Relaxed structures from a DFT study of the aqueous equilibrium [Cu(NH3)3(H2O)]⁺ + NH3 ⇌ [Cu(NH3)4]⁺ + H2O

They can include metastable forms and fragments. Learned potentials proposed many of the starting structures.

A dissolved species (1 Cu, 12 H and 4 N atoms, charge +1, singlet), relaxed in B3LYP-D4 in a continuum of water:
17
pbc="F F F"
Cu 0 -0.002 0.005
N -1.99 0.348 -0.713
H -2.005 0.901 -1.573
H -2.491 -0.519 -0.922
H -2.568 0.856 -0.038
N 0.327 -2.11 0.208
H 1.139 -2.435 -0.323
H 0.49 -2.391 1.178
H -0.469 -2.664 -0.119
N 0.255 0.956 1.905
H 0.954 1.702 1.875
H 0.56 0.308 2.635
H -0.607 1.386 2.246
N 1.408 0.805 -1.398
H 1.99 1.544 -0.995
H 0.952 1.216 -2.216
H 2.054 0.098 -1.757

A dissolved species (1 Cu, 12 H and 4 N atoms, charge +1, singlet), relaxed in B3LYP-D4 in a continuum of water:
17
pbc="F F F"
Cu 0.001 -0.003 0.001
N 1.012 -1.811 -0.563
H 1.57 -1.7 -1.414
H 0.365 -2.582 -0.744
H 1.656 -2.142 0.159
N -1.097 0.761 -1.682
H -1.86 0.142 -1.967
H -0.509 0.889 -2.508
H -1.523 1.671 -1.491
N 1.442 1.461 0.631
H 2.031 1.127 1.399
H 2.08 1.733 -0.121
H 1.005 2.324 0.961
N -1.357 -0.411 1.614
H -2.066 -1.104 1.363
H -0.883 -0.776 2.444
H -1.866 0.422 1.919

A dissolved species with 12 outer waters (1 Cu, 36 H, 4 N and 12 O atoms, charge +1, singlet), relaxed in B3LYP-D4 in a continuum of water:
53
pbc="F F F"
Cu -0.045 -0.747 1.448
N -2.134 -1.039 1.66
H -2.676 -0.404 1.069
H -2.409 -1.987 1.385
H -2.472 -0.901 2.615
N 0.98 -2.614 1.229
H 1.839 -2.47 0.689
H 1.264 -2.96 2.148
H 0.473 -3.38 0.779
N 0.937 0.086 3.157
H 1.575 0.832 2.858
H 1.511 -0.63 3.606
H 0.344 0.479 3.891
N 0.338 0.545 -0.212
H 0.81 1.39 0.11
H -0.508 0.853 -0.696
H 0.942 0.127 -0.92
O 2.739 2.201 1.808
H 3.106 1.783 0.985
H 3.484 2.672 2.211
O -3.584 2.199 0.567
H -2.835 2.182 1.219
H -4.119 1.418 0.773
O 1.554 -2.178 -2.557
H 1.404 -1.341 -3.057
H 0.687 -2.335 -2.12
O 0.842 0.174 -3.856
H -0.107 0.097 -3.595
H 1.166 0.955 -3.382
O -1.763 -0.21 -3.003
H -2.044 0.641 -2.569
H -2.42 -0.386 -3.693
O 3.311 -1.621 -0.588
H 2.692 -1.84 -1.338
H 4.127 -2.107 -0.779
O -2.403 2.146 -1.879
H -2.834 2.144 -0.985
H -1.612 2.697 -1.778
O -0.988 -2.248 -1.341
H -0.701 -1.778 -0.534
H -1.352 -1.535 -1.921
O 3.718 1.07 -0.462
H 3.565 0.092 -0.526
H 3.274 1.444 -1.239
O -2.826 -3.79 0.07
H -3.719 -3.649 -0.278
H -2.24 -3.264 -0.522
O -1.468 2.177 2.268
H -1.096 1.283 2.154
H -0.759 2.774 1.919
O 0.555 3.771 1.347
H 1.378 3.233 1.471
H 0.506 3.945 0.395
